Relaxed structures: P41212 SiO2(001) on P63/mmc InSe(0001)

5 cells of SiO2(001) on 9 of InSe(0001), with [110] along [1-100]; the film is strained by +3.4% and −0.5% in the plane and −0.8% along its normal. The learned potential PET-MAD placed the film on the substrate, for up to three pairs of terminations. DFT then relaxed up to 6 Å on each side of the interface, with the rest of the substrate held and the rest of the film rigid, and the same atoms of each slab alone.

The interface (54 In, 110 O, 54 Se and 55 Si atoms), relaxed in r2SCAN+rVV10:
273
Lattice="0 6.9726 0 -18.1153 -3.4863 0 0 0 56" pbc="T T F"
Se -18.109 -1.156 6.816
Se -14.083 -1.156 6.816
Se -10.058 -1.156 6.816
Se -6.032 -1.156 6.816
Se -16.096 2.33 6.816
Se -12.07 2.33 6.816
Se -8.045 2.33 6.816
Se -4.019 2.33 6.816
Se -2.006 5.816 6.816
In -16.097 -2.317 8.085
In -12.071 -2.317 8.085
In -18.11 1.17 8.085
In -14.084 1.17 8.085
In -10.058 1.17 8.085
In -6.033 1.17 8.085
In -2.007 1.17 8.085
In -8.045 4.656 8.085
In -4.02 4.656 8.085
In -16.102 -2.324 10.883
In -12.077 -2.324 10.883
In -14.09 1.162 10.883
In -10.064 1.162 10.883
In -6.038 1.162 10.883
In -2.013 1.162 10.883
In -8.051 4.648 10.883
In -4.026 4.648 10.883
In 0 4.648 10.883
Se -14.09 -1.162 12.151
Se -10.064 -1.162 12.151
Se -6.038 -1.162 12.151
Se -16.102 2.324 12.151
Se -12.077 2.324 12.151
Se -8.051 2.324 12.151
Se -4.026 2.324 12.151
Se 0 2.324 12.151
Se -2.013 5.811 12.151
Se -16.102 -2.324 15.28
Se -12.077 -2.324 15.28
Se -14.09 1.162 15.28
Se -10.064 1.162 15.28
Se -6.038 1.162 15.28
Se -2.013 1.162 15.28
Se -8.051 4.648 15.28
Se -4.026 4.648 15.28
Se 0 4.648 15.28
In -14.09 -1.162 16.548
In -10.064 -1.162 16.548
In -6.038 -1.162 16.548
In -16.102 2.324 16.548
In -12.077 2.324 16.548
In -8.051 2.324 16.548
In -4.026 2.324 16.548
In 0 2.324 16.548
In -2.013 5.811 16.548
In -14.09 -1.162 19.339
In -10.064 -1.162 19.339
In -6.038 -1.162 19.339
In -16.102 2.324 19.339
In -12.077 2.324 19.339
In -8.051 2.324 19.339
In -4.026 2.324 19.339
In 0 2.324 19.339
In -2.013 5.811 19.339
Se -16.102 -2.324 20.606
Se -12.077 -2.324 20.606
Se -14.09 1.162 20.606
Se -10.064 1.162 20.606
Se -6.038 1.162 20.606
Se -2.013 1.162 20.606
Se -8.051 4.648 20.606
Se -4.026 4.648 20.606
Se 0 4.648 20.606
Se -14.09 -1.162 23.735
Se -10.064 -1.162 23.735
Se -6.038 -1.162 23.735
Se -16.102 2.324 23.735
Se -12.077 2.324 23.735
Se -8.051 2.324 23.735
Se -4.026 2.324 23.735
Se 0 2.324 23.735
Se -2.013 5.811 23.735
In -12.074 4.631 24.813
In -14.099 1.183 24.904
In -6.055 1.168 24.929
In -18.086 1.15 24.958
In -10.074 1.166 24.962
In -2.029 1.178 24.992
In -4.018 4.626 24.953
In -16.136 -2.342 25.297
In -8.057 4.658 25.273
In -11.928 4.551 27.496
In -14.179 1.355 27.627
In -18.003 1.104 27.737
In -6.152 1.205 27.668
In -10.16 1.09 27.758
In -3.848 4.527 27.764
In -2.177 1.202 27.864
In -7.985 4.781 28.343
In -16.151 -2.208 28.389
Se -13.809 -1.054 28.488
Se -5.647 -1.059 28.864
Se -10.331 -1.173 29.017
Se -8.171 2.215 29.049
Se -1.866 5.788 29.032
Se -16.108 2.22 29.173
Se -12.195 2.286 29.152
Se -0.324 2.424 29.174
Se -4.384 2.284 29.305
O -15.766 -1.487 30.359
O -7.911 -1.445 30.35
O -14 0.51 31.336
Si -12.93 1.7 31.393
O -2.986 4.017 31.408
O -6.675 0.687 31.518
Si -5.604 1.886 31.506
Si -15.245 -0.612 31.55
Si -7.828 -0.53 31.61
Si -2.039 5.208 31.561
O -13.514 3.126 31.848
O -6.242 3.317 31.843
O -2.523 -0.247 31.875
O -9.276 0.152 31.954
O -16.48 0.242 32.144
O -11.551 1.422 32.171
O -0.566 5.087 32.231
O -4.325 1.602 32.412
O -14.689 -1.586 32.726
O -7.467 5.498 32.894
Si -3.391 0.446 33.044
Si -10.484 0.466 32.967
Si -17.74 0.568 33.068
Si -14.154 3.934 33.117
Si -6.927 4.009 33.162
O -11.42 -0.763 33.459
O -0.549 2.81 33.532
O -4.423 -0.642 33.632
O -15.302 2.967 33.696
O -8.062 2.969 33.652
O -2.41 1.041 34.171
O -13.039 4.218 34.248
O -9.803 1.134 34.281
O -17.104 1.204 34.419
O -5.859 4.183 34.36
Si -11.988 -1.621 34.711
Si -1.161 1.912 34.728
Si -8.495 1.937 34.821
Si -4.823 5.328 34.82
Si -15.745 1.953 34.873
O -18.091 -2.555 35.249
O -10.74 4.489 35.237
O -14.507 0.984 35.27
O -7.243 0.991 35.254
O -3.509 4.522 35.251
O -12.61 -0.687 35.89
O -5.402 -0.76 36.045
O -1.71 2.788 35.981
O -8.957 2.749 36.132
O -16.143 2.792 36.184
Si -17.148 -2.97 36.496
Si -13.525 0.516 36.496
Si -6.279 0.516 36.496
Si -9.902 4.002 36.496
Si -2.656 4.002 36.496
O -16.198 -1.749 36.953
O -12.575 1.737 36.953
O -5.329 1.737 36.953
O -8.952 5.223 36.953
O -1.706 5.223 36.953
O -18.084 -3.417 37.733
O -14.461 0.07 37.733
O -7.215 0.07 37.733
O -10.838 3.556 37.733
O -3.592 3.556 37.733
Si -15.711 -0.843 38.196
Si -8.464 -0.843 38.196
Si -12.088 2.643 38.196
Si -4.841 2.643 38.196
Si -1.218 6.13 38.196
O -16.95 0.086 38.655
O -9.704 0.086 38.655
O -2.458 0.086 38.655
O -13.327 3.572 38.655
O -6.081 3.572 38.655
O -15.23 -1.751 39.441
O -11.607 1.735 39.441
O -4.361 1.735 39.441
O -7.984 5.221 39.441
O -0.738 5.221 39.441
Si -17.885 0.527 39.897
Si -10.639 0.527 39.897
Si -3.392 0.527 39.897
Si -14.262 4.013 39.897
Si -7.016 4.013 39.897
O -11.589 -0.692 40.356
O -4.343 -0.692 40.356
O -15.213 2.794 40.356
O -7.966 2.794 40.356
O -0.72 2.794 40.356
O -13.327 -2.51 41.134
O -16.95 0.976 41.134
O -9.704 0.976 41.134
O -2.457 0.976 41.134
O -6.08 4.462 41.134
Si -12.076 -1.601 41.598
Si -15.7 1.886 41.598
Si -8.453 1.886 41.598
Si -1.207 1.886 41.598
Si -4.83 5.372 41.598
O -18.084 -2.532 42.055
O -14.461 0.954 42.055
O -7.215 0.954 42.055
O -10.838 4.441 42.055
O -3.592 4.441 42.055
O -12.554 -0.692 42.844
O -5.308 -0.692 42.844
O -16.177 2.794 42.844
O -8.931 2.794 42.844
O -1.685 2.794 42.844
Si -17.148 -2.97 43.296
Si -13.525 0.516 43.296
Si -6.279 0.516 43.296
Si -9.902 4.002 43.296
Si -2.656 4.002 43.296
O -16.198 -1.749 43.753
O -12.575 1.737 43.753
O -5.329 1.737 43.753
O -8.952 5.223 43.753
O -1.706 5.223 43.753
O -18.062 -3.439 44.544
O -14.439 0.047 44.544
O -7.192 0.047 44.544
O -10.816 3.534 44.544
O -3.57 3.534 44.544
Si -15.682 -0.874 45.007
Si -8.436 -0.874 45.007
Si -12.059 2.613 45.007
Si -4.813 2.613 45.007
Si -1.19 6.099 45.007
O -16.884 0.064 45.527
O -9.638 0.064 45.527
O -2.392 0.064 45.527
O -13.261 3.55 45.527
O -6.015 3.55 45.527
O -15.212 -1.823 46.22
O -11.589 1.663 46.22
O -4.343 1.663 46.22
O -7.966 5.15 46.22
O -0.72 5.15 46.22
Si -17.822 0.525 46.75
Si -10.575 0.525 46.75
Si -3.329 0.525 46.75
Si -14.198 4.011 46.75
Si -6.952 4.011 46.75
O -11.427 -0.745 47.281
O -4.181 -0.745 47.281
O -15.05 2.741 47.281
O -7.804 2.741 47.281
O -0.558 2.741 47.281
O -13.32 -2.341 47.957
O -16.943 1.145 47.957
O -9.696 1.145 47.957
O -2.45 1.145 47.957
O -6.073 4.631 47.957
Si -12.707 -0.889 48.254
Si -5.461 -0.889 48.254
Si -16.33 2.597 48.254
Si -9.084 2.597 48.254
Si -1.838 2.597 48.254
O -13.284 0.207 49.118
O -6.038 0.207 49.118
O -16.907 3.693 49.118
O -9.661 3.693 49.118
O -2.415 3.693 49.118

The strained slab of P41212 SiO2(001) alone (110 O and 55 Si atoms), relaxed in r2SCAN+rVV10:
165
Lattice="0 6.9726 0 -18.1153 -3.4863 0 0 0 33.6" pbc="T T F"
O -7.829 -1.254 7.338
O -15.055 -1.122 7.267
Si -15.285 -0.588 8.666
Si -8.078 -0.617 8.69
O -2.934 3.872 8.831
O -7.01 0.712 9.031
O -9.549 0.03 9.102
O -16.709 0.115 9.122
O -14.126 0.632 9.117
O -2.589 -0.359 9.152
Si -5.936 1.796 9.195
O -13.5 3.276 9.218
O -6.301 3.324 9.227
Si -2.089 5.082 9.164
Si -13.097 1.755 9.28
O -4.43 1.491 9.518
O -11.59 1.537 9.666
O -0.61 5.11 9.763
O -15.058 -1.6 9.973
O -7.786 5.443 10.062
Si -17.722 0.439 10.295
Si -10.547 0.397 10.272
Si -3.455 0.416 10.268
Si -14.334 4.053 10.418
Si -7.112 4.073 10.456
O -11.554 -0.756 10.797
O -0.567 2.723 10.795
O -4.484 -0.624 10.943
O -15.355 2.925 10.958
O -8.146 2.941 10.966
O -2.505 1.075 11.381
O -16.975 0.974 11.629
O -9.775 0.993 11.567
O -13.263 4.349 11.592
O -6.04 4.309 11.645
Si -12.088 -1.624 12.049
Si -1.23 1.885 11.992
Si -15.771 1.903 12.13
Si -8.553 1.89 12.119
Si -4.905 5.339 12.124
O -14.498 0.989 12.541
O -7.271 0.976 12.535
O -10.858 4.43 12.538
O -3.621 4.477 12.549
O -0.085 0.887 12.564
O -1.791 2.774 13.234
O -12.639 -0.708 13.268
O -5.436 -0.765 13.374
O -16.26 2.739 13.418
O -9.046 2.707 13.418
Si -17.221 -2.998 13.792
Si -13.598 0.488 13.792
Si -6.352 0.488 13.792
Si -9.975 3.974 13.792
Si -2.728 3.974 13.792
O -16.27 -1.777 14.249
O -12.647 1.709 14.249
O -5.401 1.709 14.249
O -9.024 5.196 14.249
O -1.778 5.196 14.249
O -14.534 0.042 15.029
O -7.288 0.042 15.029
O -0.041 0.042 15.029
O -10.911 3.528 15.029
O -3.664 3.528 15.029
Si -15.783 -0.871 15.492
Si -8.537 -0.871 15.492
Si -12.16 2.616 15.492
Si -4.914 2.616 15.492
Si -1.291 6.102 15.492
O -17.023 0.058 15.951
O -9.776 0.058 15.951
O -2.53 0.058 15.951
O -13.399 3.544 15.951
O -6.153 3.544 15.951
O -15.303 -1.779 16.737
O -11.68 1.707 16.737
O -4.434 1.707 16.737
O -8.057 5.194 16.737
O -0.811 5.194 16.737
Si -17.957 0.499 17.193
Si -10.711 0.499 17.193
Si -3.465 0.499 17.193
Si -14.334 3.986 17.193
Si -7.088 3.986 17.193
O -11.662 -0.72 17.652
O -4.416 -0.72 17.652
O -15.285 2.766 17.652
O -8.039 2.766 17.652
O -0.793 2.766 17.652
O -13.399 -2.538 18.431
O -17.022 0.948 18.431
O -9.776 0.948 18.431
O -2.53 0.948 18.431
O -6.153 4.434 18.431
Si -12.149 -1.628 18.894
Si -15.772 1.858 18.894
Si -8.526 1.858 18.894
Si -1.28 1.858 18.894
Si -4.903 5.344 18.894
O -14.534 0.926 19.351
O -7.288 0.926 19.351
O -0.041 0.926 19.351
O -10.911 4.413 19.351
O -3.664 4.413 19.351
O -12.627 -0.72 20.14
O -5.381 -0.72 20.14
O -16.25 2.766 20.14
O -9.004 2.766 20.14
O -1.758 2.766 20.14
Si -17.221 -2.998 20.592
Si -13.598 0.488 20.592
Si -6.352 0.488 20.592
Si -9.975 3.974 20.592
Si -2.728 3.974 20.592
O -16.27 -1.777 21.049
O -12.647 1.709 21.049
O -5.401 1.709 21.049
O -9.024 5.196 21.049
O -1.778 5.196 21.049
O -14.511 0.02 21.84
O -7.265 0.02 21.84
O -0.019 0.02 21.84
O -10.888 3.506 21.84
O -3.642 3.506 21.84
Si -15.755 -0.901 22.303
Si -8.509 -0.901 22.303
Si -12.132 2.585 22.303
Si -4.886 2.585 22.303
Si -1.263 6.071 22.303
O -16.956 0.036 22.823
O -9.71 0.036 22.823
O -2.464 0.036 22.823
O -13.333 3.522 22.823
O -6.087 3.522 22.823
O -15.285 -1.851 23.516
O -11.662 1.636 23.516
O -4.415 1.636 23.516
O -8.039 5.122 23.516
O -0.792 5.122 23.516
Si -17.894 0.497 24.046
Si -10.648 0.497 24.046
Si -3.402 0.497 24.046
Si -14.271 3.983 24.046
Si -7.025 3.983 24.046
O -11.499 -0.773 24.577
O -4.253 -0.773 24.577
O -15.122 2.714 24.577
O -7.876 2.714 24.577
O -0.63 2.714 24.577
O -13.392 -2.369 25.254
O -17.015 1.117 25.254
O -9.769 1.117 25.254
O -2.523 1.117 25.254
O -6.146 4.604 25.254
Si -12.78 -0.917 25.55
Si -5.534 -0.917 25.55
Si -16.403 2.569 25.55
Si -9.157 2.569 25.55
Si -1.911 2.569 25.55
O -13.356 0.179 26.414
O -6.11 0.179 26.414
O -16.979 3.665 26.414
O -9.733 3.665 26.414
O -2.487 3.665 26.414

The interface (54 In, 110 O, 54 Se and 55 Si atoms), relaxed in r2SCAN+rVV10:
273
Lattice="0 6.9726 0 -18.1153 -3.4863 0 0 0 56" pbc="T T F"
Se -18.109 -1.156 7.094
Se -14.083 -1.156 7.094
Se -10.058 -1.156 7.094
Se -6.032 -1.156 7.094
Se -16.096 2.33 7.094
Se -12.07 2.33 7.094
Se -8.045 2.33 7.094
Se -4.019 2.33 7.094
Se -2.006 5.816 7.094
In -16.097 -2.317 8.364
In -12.071 -2.317 8.364
In -18.11 1.17 8.364
In -14.084 1.17 8.364
In -10.058 1.17 8.364
In -6.033 1.17 8.364
In -2.007 1.17 8.364
In -8.045 4.656 8.364
In -4.02 4.656 8.364
In -16.102 -2.324 11.162
In -12.077 -2.324 11.162
In -14.09 1.162 11.162
In -10.064 1.162 11.162
In -6.038 1.162 11.162
In -2.013 1.162 11.162
In -8.051 4.648 11.162
In -4.026 4.648 11.162
In 0 4.648 11.162
Se -14.09 -1.162 12.429
Se -10.064 -1.162 12.429
Se -6.038 -1.162 12.429
Se -16.102 2.324 12.429
Se -12.077 2.324 12.429
Se -8.051 2.324 12.429
Se -4.026 2.324 12.429
Se 0 2.324 12.429
Se -2.013 5.811 12.429
Se -16.102 -2.324 15.558
Se -12.077 -2.324 15.558
Se -14.09 1.162 15.558
Se -10.064 1.162 15.558
Se -6.038 1.162 15.558
Se -2.013 1.162 15.558
Se -8.051 4.648 15.558
Se -4.026 4.648 15.558
Se 0 4.648 15.558
In -14.09 -1.162 16.826
In -10.064 -1.162 16.826
In -6.038 -1.162 16.826
In -16.102 2.324 16.826
In -12.077 2.324 16.826
In -8.051 2.324 16.826
In -4.026 2.324 16.826
In 0 2.324 16.826
In -2.013 5.811 16.826
In -14.09 -1.162 19.617
In -10.064 -1.162 19.617
In -6.038 -1.162 19.617
In -16.102 2.324 19.617
In -12.077 2.324 19.617
In -8.051 2.324 19.617
In -4.026 2.324 19.617
In 0 2.324 19.617
In -2.013 5.811 19.617
Se -16.102 -2.324 20.884
Se -12.077 -2.324 20.884
Se -14.09 1.162 20.884
Se -10.064 1.162 20.884
Se -6.038 1.162 20.884
Se -2.013 1.162 20.884
Se -8.051 4.648 20.884
Se -4.026 4.648 20.884
Se 0 4.648 20.884
Se -14.09 -1.162 24.014
Se -10.064 -1.162 24.014
Se -6.038 -1.162 24.014
Se -16.102 2.324 24.014
Se -12.077 2.324 24.014
Se -8.051 2.324 24.014
Se -4.026 2.324 24.014
Se 0 2.324 24.014
Se -2.013 5.811 24.014
In -12.066 -2.317 25.237
In -10.089 1.136 25.189
In -14.101 1.157 25.205
In -2.001 1.162 25.207
In -0.01 4.647 25.203
In -4.04 4.647 25.292
In -8.023 4.665 25.255
In -16.082 -2.343 25.49
In -6.017 1.187 25.472
In -10.654 1.038 27.908
In -14.279 1.079 27.927
In -0.096 4.808 27.944
In -2.018 1.249 27.961
In -12.012 4.639 28.029
In -7.894 4.674 28.022
In -4.129 4.673 28.108
In -6.12 1.441 28.415
In -15.886 -2.404 28.478
Se -8.66 2.288 28.79
Se -18.079 -1.013 29.11
Se -9.925 -1.2 29.342
Se -13.794 -1.047 29.337
Se -16.202 2.093 29.322
Se -12.422 2.373 29.342
Se -2.083 5.913 29.297
Se -6.051 -1.023 29.405
Se -3.776 2.397 29.357
O -6.362 2.99 29.979
O -16.006 -2.33 30.683
Si -17.14 -1.481 31.346
Si -6.996 2.948 31.434
O -1.076 3.989 31.567
O -8.197 4.089 31.594
Si -9.423 5.117 31.593
O -11.818 0.437 31.689
Si -2.181 5.041 31.7
O -14.494 1.175 31.812
Si -12.905 1.507 31.792
O -7.626 1.495 31.81
O -3.758 4.653 31.803
O -0.271 1.187 31.908
O -10.833 4.477 31.978
O -9.076 -0.565 32.444
O -16.586 -0.366 32.352
O -12.787 2.899 32.586
O -5.84 3.166 32.557
O -2.046 6.388 32.572
Si -15.561 0.72 32.958
Si -8.385 0.773 33.027
Si -4.753 4.251 33.027
Si -1.167 0.65 33.124
Si -11.907 4.127 33.144
O -16.477 1.93 33.502
O -5.634 5.518 33.494
O -12.917 -1.674 33.555
O -9.493 1.785 33.62
O -2.185 1.774 33.64
O -14.689 0.142 34.196
O -7.404 0.338 34.234
O -0.191 0.188 34.319
O -3.843 3.711 34.254
O -11.074 3.719 34.46
Si -6.215 -0.628 34.744
Si -13.44 -0.723 34.753
Si -17.044 2.772 34.757
Si -2.626 2.794 34.803
Si -9.842 2.758 34.856
O -12.235 0.253 35.236
O -15.847 3.735 35.246
O -8.574 3.675 35.236
O -4.989 0.278 35.257
O -1.383 3.728 35.252
O -6.758 5.399 35.947
O -13.958 -1.585 36.018
O -17.545 1.853 35.988
O -10.306 1.9 36.129
O -3.124 1.946 36.082
Si -14.919 -2.8 36.487
Si -11.296 0.686 36.487
Si -4.05 0.686 36.487
Si -7.673 4.173 36.487
Si -0.426 4.173 36.487
O -17.591 -0.535 36.944
O -10.345 -0.535 36.944
O -3.099 -0.535 36.944
O -13.968 2.952 36.944
O -6.722 2.952 36.944
O -15.855 -2.353 37.725
O -12.232 1.133 37.725
O -4.986 1.133 37.725
O -8.609 4.619 37.725
O -1.363 4.619 37.725
Si -17.104 -1.441 38.187
Si -9.858 -1.441 38.187
Si -13.481 2.045 38.187
Si -6.235 2.045 38.187
Si -2.612 5.532 38.187
O -14.72 1.117 38.646
O -7.474 1.116 38.646
O -0.228 1.116 38.646
O -11.098 4.603 38.646
O -3.851 4.603 38.646
O -16.624 -0.533 39.432
O -9.378 -0.533 39.432
O -13.001 2.954 39.432
O -5.755 2.954 39.432
O -2.132 6.44 39.432
Si -15.655 0.675 39.888
Si -8.409 0.675 39.888
Si -1.163 0.675 39.888
Si -12.032 4.162 39.888
Si -4.786 4.162 39.888
O -12.983 -1.592 40.347
O -16.606 1.895 40.347
O -9.36 1.895 40.347
O -2.114 1.895 40.347
O -5.737 5.381 40.347
O -14.72 0.227 41.126
O -7.474 0.227 41.126
O -0.228 0.227 41.126
O -11.097 3.713 41.126
O -3.851 3.713 41.126
Si -13.47 -0.683 41.589
Si -6.224 -0.683 41.589
Si -17.093 2.803 41.589
Si -9.847 2.803 41.589
Si -2.601 2.803 41.589
O -12.232 0.248 42.046
O -4.986 0.248 42.046
O -15.855 3.734 42.046
O -8.609 3.734 42.046
O -1.363 3.734 42.046
O -13.948 -1.592 42.835
O -17.571 1.895 42.835
O -10.325 1.895 42.835
O -3.079 1.895 42.835
O -6.702 5.381 42.835
Si -14.919 -2.8 43.288
Si -11.296 0.686 43.288
Si -4.05 0.686 43.288
Si -7.673 4.173 43.288
Si -0.426 4.173 43.288
O -17.591 -0.535 43.745
O -10.345 -0.535 43.745
O -3.099 -0.535 43.745
O -13.968 2.952 43.745
O -6.722 2.952 43.745
O -15.849 -2.354 44.532
O -12.226 1.133 44.532
O -4.98 1.133 44.532
O -8.603 4.619 44.532
O -1.357 4.619 44.532
Si -17.091 -1.427 44.991
Si -9.845 -1.427 44.991
Si -13.468 2.059 44.991
Si -6.222 2.059 44.991
Si -2.599 5.546 44.991
O -14.693 1.122 45.47
O -7.447 1.122 45.47
O -0.201 1.122 45.47
O -11.07 4.609 45.47
O -3.824 4.609 45.47
O -16.604 -0.522 46.234
O -9.358 -0.522 46.234
O -12.981 2.964 46.234
O -5.734 2.964 46.234
O -2.111 6.45 46.234
Si -15.627 0.664 46.71
Si -8.38 0.664 46.71
Si -1.134 0.664 46.71
Si -12.004 4.15 46.71
Si -4.757 4.15 46.71
O -12.954 -1.602 47.179
O -16.577 1.884 47.179
O -9.331 1.884 47.179
O -2.085 1.884 47.179
O -5.708 5.37 47.179
O -14.655 0.199 47.919
O -7.409 0.199 47.919
O -0.163 0.2 47.919
O -11.032 3.686 47.919
O -3.786 3.686 47.919
Si -13.145 -0.307 48.105
Si -5.899 -0.307 48.105
Si -16.768 3.179 48.105
Si -9.522 3.179 48.105
Si -2.275 3.179 48.105
O -12.049 0.384 48.883
O -4.803 0.384 48.883
O -15.672 3.87 48.883
O -8.426 3.87 48.883
O -1.179 3.87 48.883

The strained slab of P41212 SiO2(001) alone (110 O and 55 Si atoms), relaxed in r2SCAN+rVV10:
165
Lattice="0 6.9726 0 -18.1153 -3.4863 0 0 0 33.6" pbc="T T F"
O -17.453 -0.199 7.375
O -6.528 3.304 7.376
Si -17.805 -0.587 8.796
Si -6.92 2.903 8.783
O -11.847 0.621 8.961
O -7.587 1.442 9.172
O -0.361 1.439 9.195
O -14.587 1.116 9.276
Si -13.039 1.493 9.291
O -10.864 4.539 9.334
O -3.626 4.499 9.341
O -8.192 3.947 9.398
O -0.935 3.96 9.443
Si -2.118 4.935 9.476
Si -9.346 4.955 9.452
O -9.121 -0.535 9.843
O -1.935 6.444 9.83
O -12.92 2.987 9.877
O -16.646 -0.484 9.993
O -5.78 3.006 10.006
Si -15.632 0.653 10.443
Si -8.32 0.779 10.403
Si -1.102 0.767 10.416
Si -11.969 4.132 10.483
Si -4.76 4.116 10.487
O -16.49 1.923 10.947
O -5.591 5.429 10.919
O -12.91 -1.643 10.967
O -9.432 1.744 11.063
O -2.218 1.736 11.068
O -0.162 0.233 11.614
O -7.371 0.26 11.603
O -14.677 0.172 11.675
O -11.081 3.653 11.745
O -3.848 3.667 11.756
Si -6.183 -0.681 12.141
Si -13.448 -0.727 12.189
Si -17.07 2.8 12.155
Si -9.849 2.731 12.252
Si -2.622 2.74 12.257
O -12.228 0.238 12.657
O -4.979 0.254 12.669
O -15.872 3.74 12.683
O -8.625 3.696 12.671
O -1.38 3.691 12.671
O -13.943 -1.612 13.445
O -17.625 1.893 13.385
O -6.752 5.372 13.359
O -10.346 1.911 13.539
O -3.099 1.916 13.55
Si -14.93 -2.808 13.911
Si -11.307 0.678 13.911
Si -4.061 0.678 13.911
Si -7.684 4.164 13.911
Si -0.438 4.165 13.911
O -17.603 -0.543 14.368
O -10.357 -0.543 14.368
O -3.111 -0.543 14.368
O -13.98 2.943 14.368
O -6.734 2.943 14.368
O -15.866 -2.362 15.149
O -12.243 1.125 15.149
O -4.997 1.125 15.149
O -8.62 4.611 15.149
O -1.374 4.611 15.149
Si -17.115 -1.449 15.611
Si -9.869 -1.449 15.611
Si -13.492 2.037 15.611
Si -6.246 2.037 15.611
Si -2.623 5.523 15.611
O -14.732 1.108 16.07
O -7.486 1.108 16.07
O -0.24 1.108 16.07
O -11.109 4.595 16.07
O -3.863 4.595 16.07
O -16.635 -0.541 16.857
O -9.389 -0.541 16.857
O -13.012 2.945 16.857
O -5.766 2.945 16.857
O -2.143 6.432 16.857
Si -15.667 0.667 17.312
Si -8.42 0.667 17.312
Si -1.174 0.667 17.312
Si -12.043 4.153 17.312
Si -4.797 4.153 17.312
O -12.994 -1.6 17.771
O -16.617 1.886 17.771
O -9.371 1.886 17.771
O -2.125 1.886 17.771
O -5.748 5.373 17.771
O -14.731 0.218 18.55
O -7.485 0.218 18.55
O -0.239 0.218 18.55
O -11.108 3.705 18.55
O -3.862 3.705 18.55
Si -13.481 -0.692 19.013
Si -6.235 -0.692 19.013
Si -17.104 2.795 19.013
Si -9.858 2.795 19.013
Si -2.612 2.795 19.013
O -12.243 0.24 19.471
O -4.997 0.24 19.471
O -15.866 3.726 19.471
O -8.62 3.726 19.471
O -1.374 3.726 19.471
O -13.959 -1.6 20.259
O -17.582 1.887 20.259
O -10.336 1.887 20.259
O -3.09 1.887 20.259
O -6.713 5.373 20.259
Si -14.93 -2.808 20.712
Si -11.307 0.678 20.712
Si -4.061 0.678 20.712
Si -7.684 4.164 20.712
Si -0.438 4.165 20.712
O -17.603 -0.543 21.169
O -10.357 -0.543 21.169
O -3.111 -0.543 21.169
O -13.98 2.943 21.169
O -6.734 2.943 21.169
O -15.86 -2.362 21.956
O -12.237 1.124 21.956
O -4.991 1.124 21.956
O -8.614 4.611 21.956
O -1.368 4.611 21.956
Si -17.102 -1.435 22.415
Si -9.856 -1.435 22.415
Si -13.479 2.051 22.415
Si -6.233 2.051 22.415
Si -2.61 5.537 22.415
O -14.705 1.114 22.894
O -7.459 1.114 22.894
O -0.212 1.114 22.894
O -11.082 4.6 22.894
O -3.836 4.6 22.894
O -16.615 -0.53 23.658
O -9.369 -0.53 23.658
O -12.992 2.956 23.658
O -5.746 2.956 23.658
O -2.123 6.442 23.658
Si -15.638 0.656 24.134
Si -8.392 0.656 24.134
Si -1.146 0.656 24.134
Si -12.015 4.142 24.134
Si -4.769 4.142 24.134
O -12.966 -1.611 24.603
O -16.589 1.876 24.603
O -9.342 1.876 24.603
O -2.096 1.876 24.603
O -5.72 5.362 24.603
O -14.667 0.191 25.343
O -7.421 0.191 25.343
O -0.175 0.191 25.343
O -11.044 3.678 25.343
O -3.797 3.678 25.343
Si -13.156 -0.315 25.529
Si -5.91 -0.315 25.529
Si -16.779 3.171 25.529
Si -9.533 3.171 25.529
Si -2.287 3.171 25.529
O -12.06 0.376 26.307
O -4.814 0.376 26.307
O -15.683 3.862 26.307
O -8.437 3.862 26.307
O -1.191 3.862 26.307
